Relaxed structures from a DFT study of one Na atom on free-standing monolayer 1H-MoSe2 with a vacancy of one Mo and three of its Se neighbours (cut from the upper face)

They can include metastable forms and reference structures, such as a clean host or a free molecule. Learned potentials proposed many of the starting structures, and made any amorphous part.

A slab (Mo26NaSe51, net moment 1 μB), relaxed in r2SCAN+rVV10:
78
Lattice="14.8664 8.5831 0 -14.8664 8.5831 0 0 0 17" pbc="T T F"
Se 9.854 7.624 6.43
Se -3.341 13.279 6.408
Se 3.351 13.32 6.447
Se 0.018 13.375 6.426
Se -3.202 1.928 6.508
Se 3.293 1.93 6.515
Se -8.224 4.763 6.535
Se -4.911 4.752 6.548
Se 4.953 4.758 6.544
Se -6.57 7.613 6.544
Se 6.596 7.624 6.53
Se -9.886 7.661 6.507
Se 13.252 7.692 6.521
Se -8.247 10.47 6.543
Se -4.934 10.454 6.53
Se -1.606 10.481 6.546
Se 4.977 10.471 6.537
Se 8.293 10.489 6.527
Se -6.635 13.318 6.497
Se -1.588 4.732 6.551
Se 1.644 4.705 6.575
Se -3.26 7.615 6.562
Se 0.027 7.597 6.588
Se 3.3 7.619 6.56
Se 1.658 10.489 6.556
Se -13.464 7.856 7.025
Mo 11.53 8.479 8.026
Mo -1.755 14.334 7.965
Mo 1.748 14.31 8.033
Mo -4.948 14.294 8.104
Mo 1.716 2.805 8.24
Mo -1.608 2.864 8.234
Mo -9.912 5.736 8.16
Mo -6.57 5.709 8.2
Mo -3.259 5.7 8.21
Mo 0.023 5.668 8.239
Mo 3.311 5.706 8.212
Mo 6.617 5.713 8.183
Mo -11.483 8.616 8.158
Mo -8.228 8.561 8.204
Mo -4.925 8.568 8.208
Mo -1.622 8.585 8.224
Mo 1.669 8.587 8.227
Mo 4.965 8.574 8.206
Mo 8.274 8.567 8.17
Mo -9.895 11.432 8.202
Mo -6.585 11.428 8.177
Mo -3.283 11.449 8.168
Mo 6.632 11.431 8.186
Mo 9.958 11.41 8.181
Mo 0.016 11.513 8.173
Mo 3.331 11.456 8.185
Se 0.013 1.398 9.257
Se -0.018 13.642 9.718
Se -8.258 4.768 9.827
Se -9.914 7.606 9.846
Se 6.637 7.62 9.845
Se 9.973 7.572 9.788
Se 11.636 10.318 9.801
Se -8.226 10.482 9.849
Se -4.921 10.5 9.842
Se -1.618 10.544 9.842
Se 1.655 10.548 9.846
Se 8.295 10.472 9.836
Se -6.568 13.35 9.807
Se -3.272 13.429 9.767
Se 3.285 13.408 9.808
Se -4.92 4.725 9.85
Se -1.64 4.701 9.896
Se 1.693 4.685 9.882
Se 4.983 4.758 9.854
Se -6.577 7.611 9.864
Se -3.275 7.618 9.872
Se 0.024 7.614 9.882
Se 3.321 7.622 9.876
Se -11.531 10.422 9.89
Se 4.972 10.496 9.85
Na -1.49 16.28 10.592

A slab (Mo26NaSe51, net moment 1 μB), relaxed in r2SCAN+rVV10:
78
Lattice="14.8664 8.5831 0 -14.8664 8.5831 0 0 0 17" pbc="T T F"
Na -0.069 1.548 6.381
Se -3.328 13.298 7.132
Se 0.005 13.311 7.092
Se 3.322 13.318 7.145
Se 3.214 1.946 7.233
Se -3.183 1.954 7.235
Se -8.249 4.771 7.231
Se -4.932 4.774 7.247
Se 4.936 4.766 7.248
Se 8.238 4.756 7.217
Se -6.596 7.63 7.245
Se 6.588 7.629 7.237
Se 9.86 7.641 7.151
Se -9.899 7.664 7.194
Se -8.282 10.488 7.246
Se -4.961 10.469 7.231
Se -1.636 10.473 7.247
Se 1.648 10.475 7.249
Se 4.964 10.474 7.23
Se 8.287 10.497 7.234
Se 1.598 4.742 7.282
Se -1.596 4.756 7.276
Se -3.286 7.625 7.268
Se 0.003 7.613 7.295
Se 3.287 7.622 7.264
Se 13.29 7.735 7.384
Se -13.411 7.817 7.622
Mo -1.67 14.278 8.687
Mo 1.661 14.273 8.715
Mo 9.929 5.733 8.83
Mo 11.485 8.544 8.778
Mo -11.497 8.598 8.846
Mo -4.919 2.861 8.889
Mo 4.93 2.859 8.904
Mo -9.941 5.744 8.853
Mo -6.598 5.722 8.897
Mo -3.291 5.717 8.921
Mo 3.295 5.714 8.917
Mo 6.602 5.721 8.89
Mo -8.26 8.572 8.901
Mo -4.951 8.584 8.91
Mo -1.646 8.59 8.931
Mo 1.652 8.59 8.93
Mo 4.951 8.583 8.906
Mo 8.263 8.571 8.88
Mo -6.608 11.438 8.882
Mo 6.613 11.438 8.881
Mo -3.308 11.452 8.872
Mo 0.004 11.494 8.872
Mo 3.314 11.454 8.877
Mo -1.58 2.896 8.98
Mo 1.624 2.851 8.965
Mo -0.001 5.706 8.962
Se -0.011 1.468 10.121
Se -0.018 13.576 10.449
Se -9.941 7.608 10.548
Se 9.952 7.599 10.519
Se 11.6 10.372 10.526
Se -8.264 10.494 10.546
Se -4.948 10.511 10.549
Se -1.642 10.545 10.545
Se 1.647 10.544 10.546
Se 4.957 10.506 10.548
Se 8.28 10.489 10.533
Se -6.576 13.361 10.516
Se -3.247 13.425 10.463
Se 3.24 13.415 10.482
Se 6.578 13.359 10.521
Se -4.954 4.749 10.559
Se -1.666 4.743 10.619
Se 1.672 4.721 10.602
Se 4.962 4.761 10.559
Se -6.608 7.625 10.562
Se -3.306 7.635 10.58
Se 0.003 7.645 10.602
Se 3.309 7.63 10.578
Se 6.619 7.628 10.551
Se -11.581 10.415 10.582

A slab (Mo26NaSe51, net moment 1 μB), relaxed in r2SCAN+rVV10:
78
Lattice="14.8664 8.5831 0 -14.8664 8.5831 0 0 0 17" pbc="T T F"
Na 0.174 15.518 5.841
Se 9.833 7.647 7.703
Se -3.362 13.296 7.677
Se -0.008 13.348 7.676
Se 3.352 13.316 7.702
Se 3.275 1.948 7.78
Se -3.248 1.955 7.773
Se -1.619 4.738 7.823
Se 1.614 4.717 7.837
Se -8.242 4.776 7.805
Se -4.94 4.78 7.813
Se 4.936 4.769 7.813
Se 8.219 4.755 7.776
Se -6.591 7.633 7.816
Se -3.288 7.625 7.828
Se 0 7.599 7.85
Se 3.282 7.618 7.823
Se 6.575 7.631 7.8
Se -9.891 7.672 7.773
Se 13.22 7.73 7.839
Se -8.265 10.488 7.815
Se -4.957 10.471 7.801
Se -1.64 10.475 7.803
Se 1.649 10.476 7.807
Se 4.96 10.473 7.801
Se 8.266 10.502 7.797
Se -13.416 7.845 8.232
Mo -1.764 14.325 9.234
Mo 11.474 8.54 9.316
Mo 1.734 14.287 9.282
Mo -4.939 2.861 9.447
Mo -9.933 5.746 9.427
Mo 9.908 5.736 9.38
Mo -11.483 8.632 9.424
Mo 8.248 8.575 9.44
Mo -3.302 11.465 9.433
Mo 0.001 11.493 9.421
Mo 3.309 11.459 9.443
Mo 1.681 2.811 9.495
Mo -1.636 2.862 9.498
Mo 4.949 2.862 9.47
Mo -6.595 5.728 9.47
Mo -3.288 5.717 9.479
Mo -0.005 5.677 9.504
Mo 3.288 5.712 9.477
Mo 6.596 5.726 9.455
Mo -8.248 8.577 9.475
Mo -4.944 8.585 9.479
Mo -1.647 8.59 9.486
Mo 1.648 8.586 9.485
Mo 4.941 8.579 9.472
Mo -6.604 11.445 9.451
Mo 6.606 11.442 9.453
Se -0.018 1.364 10.444
Se -3.274 13.447 11.035
Se -0.034 13.605 10.957
Se -4.947 4.749 11.124
Se 1.663 4.686 11.143
Se 4.958 4.769 11.123
Se 8.285 4.787 11.081
Se -9.931 7.617 11.118
Se -6.597 7.63 11.136
Se -3.295 7.631 11.143
Se 0 7.62 11.146
Se 3.295 7.626 11.141
Se 6.612 7.632 11.117
Se 9.95 7.601 11.069
Se 11.592 10.361 11.07
Se -8.249 10.5 11.121
Se -4.936 10.518 11.113
Se 1.634 10.546 11.102
Se 4.947 10.503 11.115
Se 8.271 10.488 11.102
Se -1.634 10.552 11.101
Se 3.258 13.41 11.068
Se 6.585 13.362 11.097
Se -1.666 4.703 11.159
Se -11.565 10.437 11.156

A slab (Mo26NaSe51, net moment 1 μB), relaxed in r2SCAN+rVV10:
78
Lattice="14.8664 8.5831 0 -14.8664 8.5831 0 0 0 17" pbc="T T F"
Se -9.854 7.636 6.431
Se -3.351 13.331 6.447
Se 3.341 13.291 6.407
Se -0.017 13.386 6.425
Se -3.293 1.942 6.515
Se 3.202 1.939 6.508
Se -4.953 4.769 6.544
Se 4.911 4.763 6.548
Se 8.224 4.774 6.535
Se -6.596 7.635 6.531
Se 6.571 7.625 6.544
Se -13.252 7.703 6.521
Se 9.887 7.673 6.507
Se -8.292 10.501 6.527
Se -4.977 10.483 6.537
Se 1.607 10.492 6.545
Se 4.935 10.466 6.529
Se 8.248 10.482 6.543
Se 6.635 13.33 6.497
Se -1.644 4.717 6.575
Se 1.588 4.743 6.551
Se -3.3 7.63 6.56
Se -0.027 7.608 6.588
Se 3.261 7.627 6.561
Se -1.658 10.5 6.555
Se 13.464 7.866 7.023
Mo -11.531 8.49 8.026
Mo -1.747 14.321 8.033
Mo 1.754 14.346 7.964
Mo 4.948 14.305 8.104
Mo -1.715 2.816 8.24
Mo 4.909 2.838 8.181
Mo 1.609 2.875 8.234
Mo -6.616 5.724 8.183
Mo -3.311 5.718 8.212
Mo -0.023 5.679 8.239
Mo 3.259 5.712 8.209
Mo 6.571 5.72 8.2
Mo 9.912 5.747 8.159
Mo -8.274 8.579 8.171
Mo -4.965 8.585 8.206
Mo -1.669 8.599 8.227
Mo 1.623 8.596 8.224
Mo 4.926 8.579 8.208
Mo 8.228 8.573 8.204
Mo 11.483 8.628 8.157
Mo -6.632 11.442 8.186
Mo 6.586 11.439 8.177
Mo 9.896 11.443 8.202
Mo -3.33 11.467 8.185
Mo -0.016 11.524 8.172
Mo 3.284 11.461 8.167
Se -0.013 1.41 9.258
Se 0.017 13.653 9.718
Se 8.258 4.779 9.827
Se -9.974 7.583 9.788
Se -6.637 7.631 9.846
Se 9.914 7.617 9.846
Se -11.636 10.329 9.801
Se -8.295 10.483 9.836
Se 4.921 10.511 9.842
Se 8.226 10.494 9.849
Se -1.655 10.56 9.845
Se 1.618 10.556 9.841
Se -3.285 13.42 9.808
Se 3.272 13.441 9.767
Se 6.569 13.362 9.808
Se -1.692 4.697 9.882
Se 1.641 4.712 9.895
Se 4.92 4.737 9.85
Se -4.982 4.77 9.854
Se -3.32 7.634 9.876
Se -0.023 7.625 9.882
Se 3.275 7.629 9.872
Se 6.578 7.623 9.864
Se 11.532 10.433 9.89
Se -4.972 10.508 9.851
Na 1.487 16.285 10.593

A slab (Mo26NaSe51, net moment 1 μB), relaxed in r2SCAN+rVV10:
78
Lattice="14.8664 8.5831 0 -14.8664 8.5831 0 0 0 17" pbc="T T F"
Se -3.285 1.897 6.765
Se -1.674 4.909 6.759
Se 1.688 4.87 6.79
Se -9.836 7.615 6.814
Se 9.778 7.578 6.757
Se -11.539 10.502 6.778
Se -3.374 13.268 6.789
Se 0.003 13.326 6.777
Se 3.355 13.293 6.813
Se -0.002 1.875 6.936
Se -8.22 4.746 6.915
Se 4.945 4.749 6.916
Se -4.939 4.75 6.903
Se -6.58 7.612 6.925
Se 6.571 7.614 6.92
Se 13.239 7.644 6.929
Se -3.308 7.669 6.921
Se 0.009 7.701 6.901
Se 3.311 7.664 6.922
Se -8.275 10.475 6.922
Se -4.982 10.467 6.922
Se -1.64 10.509 6.915
Se 1.657 10.512 6.922
Se 4.985 10.476 6.925
Se 8.284 10.486 6.903
Se -6.665 13.308 6.901
Se -13.373 7.72 7.182
Mo -1.585 3.02 8.315
Mo 11.458 8.447 8.312
Mo -1.74 14.262 8.348
Mo 1.646 2.957 8.351
Mo -11.486 8.546 8.395
Mo 1.725 14.257 8.395
Mo -4.877 2.816 8.517
Mo -9.922 5.728 8.521
Mo -3.277 5.73 8.543
Mo 0.004 5.736 8.493
Mo 8.267 8.556 8.542
Mo -9.967 11.406 8.548
Mo 0.005 11.512 8.547
Mo -4.965 14.294 8.492
Mo -6.576 5.704 8.577
Mo 3.287 5.733 8.554
Mo 6.585 5.705 8.575
Mo -8.257 8.553 8.567
Mo -4.956 8.581 8.594
Mo -1.648 8.612 8.575
Mo 1.659 8.613 8.579
Mo 4.957 8.585 8.594
Mo -6.63 11.423 8.579
Mo 6.639 11.426 8.576
Mo -3.321 11.453 8.553
Mo 3.331 11.458 8.567
Na -0.152 0.091 9.593
Se -2.989 1.724 10.022
Se 3.052 1.79 10.114
Se -3.285 13.422 10.15
Se -0.026 13.63 10.111
Se -4.892 4.708 10.2
Se -1.592 4.722 10.155
Se 1.601 4.718 10.151
Se 4.913 4.73 10.214
Se -8.265 4.772 10.206
Se -9.975 7.622 10.18
Se -6.608 7.609 10.243
Se -3.286 7.619 10.232
Se 0.005 7.619 10.204
Se 3.294 7.625 10.24
Se 6.626 7.62 10.231
Se 9.982 7.601 10.153
Se -8.312 10.467 10.221
Se -4.956 10.502 10.239
Se -1.639 10.547 10.214
Se 1.645 10.549 10.22
Se 4.973 10.501 10.242
Se 8.344 10.466 10.2
Se -6.595 13.353 10.203
Se 3.279 13.41 10.18
